Relaxed surfaces of ScSnPd2 (Fm-3m)

Miller indices refer to the conventional cell with roughly a = 6.5 Å. A slab's termination, or an adsorbate's site, needn't be the most stable one. Unless it was free, the lattice is the bulk crystal's, which may come from another functional.

A (110) slab (8 Pd, 4 Sc and 4 Sn atoms), relaxed in RPBE:
16
Lattice="4.7022 0 0 0 6.6499 0 0 0 21.9533" pbc="T T F"
Sn 0 3.325 7.356
Sc 0 0 7.478
Pd 2.351 1.686 7.589
Pd 2.351 4.963 7.589
Sn 2.351 0 9.818
Pd 0 1.643 9.751
Sc 2.351 3.325 9.8
Pd 0 5.007 9.751
Sn 0 3.325 12.135
Sc 0 0 12.153
Pd 2.351 1.682 12.203
Pd 2.351 4.968 12.203
Pd 0 1.639 14.364
Pd 0 5.011 14.364
Sc 2.351 3.325 14.476
Sn 2.351 0 14.598

A (110) slab with C added as an adsorbate (1 C, 16 Pd, 8 Sc and 8 Sn atoms), relaxed in RPBE with the first 16 atoms held:
33
Lattice="4.7022 6.6499 0 -4.7022 6.6499 0 0 0 21.9533" pbc="T T F"
Sn 0 3.325 6.106
Sn 0 9.975 6.106
Sc 0 0 6.228
Sc 0 6.65 6.228
Pd -2.351 4.963 6.339
Pd 2.351 4.963 6.339
Pd -2.351 8.336 6.339
Pd 2.351 8.336 6.339
Pd 0 1.643 8.501
Pd 0 5.007 8.501
Pd 0 8.292 8.501
Pd 0 11.657 8.501
Sc -2.351 3.325 8.55
Sc 2.351 3.325 8.55
Sn -2.351 6.65 8.568
Sn 2.351 6.65 8.568
Sn -0.001 3.325 10.895
Pd -2.379 4.993 10.873
Pd 2.377 4.992 10.873
Pd -2.326 8.308 10.873
Pd 2.323 8.307 10.873
Sn -0.001 9.975 10.856
Sc -0.001 0.033 10.99
Sc -0.001 6.617 10.99
Pd -0.003 8.353 13.082
Pd -0.003 11.597 13.082
Sc -2.185 3.325 13.191
Sc 2.18 3.325 13.192
C -0.002 3.325 13.262
Sn 2.349 6.65 13.343
Sn -2.354 6.65 13.343
Pd -0.003 1.236 13.502
Pd -0.003 5.413 13.502

A (110) slab with CH3 added as an adsorbate (1 C, 3 H, 16 Pd, 8 Sc and 8 Sn atoms), relaxed in RPBE with the first 16 atoms held:
36
Lattice="4.7022 6.6499 0 -4.7022 6.6499 0 0 0 21.9533" pbc="T T F"
Sn 0 3.325 6.106
Sn 0 9.975 6.106
Sc 0 0 6.228
Sc 0 6.65 6.228
Pd -2.351 4.963 6.339
Pd 2.351 4.963 6.339
Pd -2.351 8.336 6.339
Pd 2.351 8.336 6.339
Pd 0 1.643 8.501
Pd 0 5.007 8.501
Pd 0 8.292 8.501
Pd 0 11.657 8.501
Sc -2.351 3.325 8.55
Sc 2.351 3.325 8.55
Sn -2.351 6.65 8.568
Sn 2.351 6.65 8.568
Sc 0 0 10.872
Sn 0.042 3.325 10.918
Pd -2.351 4.923 10.915
Sc 0.001 6.65 10.872
Pd 2.351 8.377 10.916
Sn -0.041 9.975 10.919
Pd 2.352 4.98 10.975
Pd -2.35 8.319 10.97
Pd -0.001 1.57 13.078
Pd -0.002 5.082 13.078
Pd 0.002 8.223 13.081
Pd 0.002 11.73 13.08
Sc -2.35 3.325 13.192
Sn -2.351 6.615 13.295
Sn 2.351 6.687 13.297
Sc 2.35 3.324 13.575
C 2.333 3.342 15.775
H 1.527 3.987 16.168
H -2.514 8.985 16.203
H -1.416 10.386 16.172

A (110) slab with CH3 added as an adsorbate (1 C, 3 H, 16 Pd, 8 Sc and 8 Sn atoms), relaxed in RPBE with the first 16 atoms held:
36
Lattice="4.7022 6.6499 0 -4.7022 6.6499 0 0 0 21.9533" pbc="T T F"
Sn 0 3.325 6.106
Sn 0 9.975 6.106
Sc 0 0 6.228
Sc 0 6.65 6.228
Pd -2.351 4.963 6.339
Pd 2.351 4.963 6.339
Pd -2.351 8.336 6.339
Pd 2.351 8.336 6.339
Pd 0 1.643 8.501
Pd 0 5.007 8.501
Pd 0 8.292 8.501
Pd 0 11.657 8.501
Sc -2.351 3.325 8.55
Sc 2.351 3.325 8.55
Sn -2.351 6.65 8.568
Sn 2.351 6.65 8.568
Sn 0.042 3.332 10.882
Sc 0.013 6.644 10.933
Pd 2.374 8.383 10.901
Sn -0.002 9.972 10.906
Sc 0.016 13.264 10.858
Pd -2.283 4.935 10.986
Pd 2.348 4.951 10.999
Pd -2.336 8.324 10.963
Pd 0.024 1.505 12.996
Pd 0.003 8.305 13.13
Pd -0.005 11.675 13.112
Sc -2.339 3.326 13.219
Sc 2.3 3.331 13.349
Pd -0.027 4.927 13.273
Sn -2.31 6.625 13.329
Sn 2.346 6.72 13.251
C 1.003 3.942 15.185
H 0.936 2.867 15.451
H 2.017 4.306 15.48
H 0.314 4.463 15.861

A (110) slab (16 Pd, 8 Sc and 8 Sn atoms), relaxed in RPBE with the first 16 atoms held:
32
Lattice="4.7022 6.6499 0 -4.7022 6.6499 0 0 0 21.9533" pbc="T T F"
Sn 0 3.325 6.106
Sn 0 9.975 6.106
Sc 0 0 6.228
Sc 0 6.65 6.228
Pd -2.351 4.963 6.339
Pd 2.351 4.963 6.339
Pd -2.351 8.336 6.339
Pd 2.351 8.336 6.339
Pd 0 1.643 8.501
Pd 0 5.007 8.501
Pd 0 8.292 8.501
Pd 0 11.657 8.501
Sc -2.351 3.325 8.55
Sc 2.351 3.325 8.55
Sn -2.351 6.65 8.568
Sn 2.351 6.65 8.568
Sc 0 0 10.901
Sn 0.001 3.325 10.884
Pd -2.351 4.961 10.946
Pd 2.352 4.962 10.947
Sc 0 6.65 10.901
Pd -2.35 8.338 10.947
Pd 2.352 8.339 10.946
Sn 0 9.975 10.886
Pd 0.001 1.638 13.112
Pd 0.001 5.012 13.112
Pd -0.001 8.285 13.113
Pd -0.001 11.665 13.113
Sc 2.35 3.325 13.226
Sc 2.35 9.975 13.226
Sn -2.352 6.649 13.344
Sn 2.35 6.65 13.344
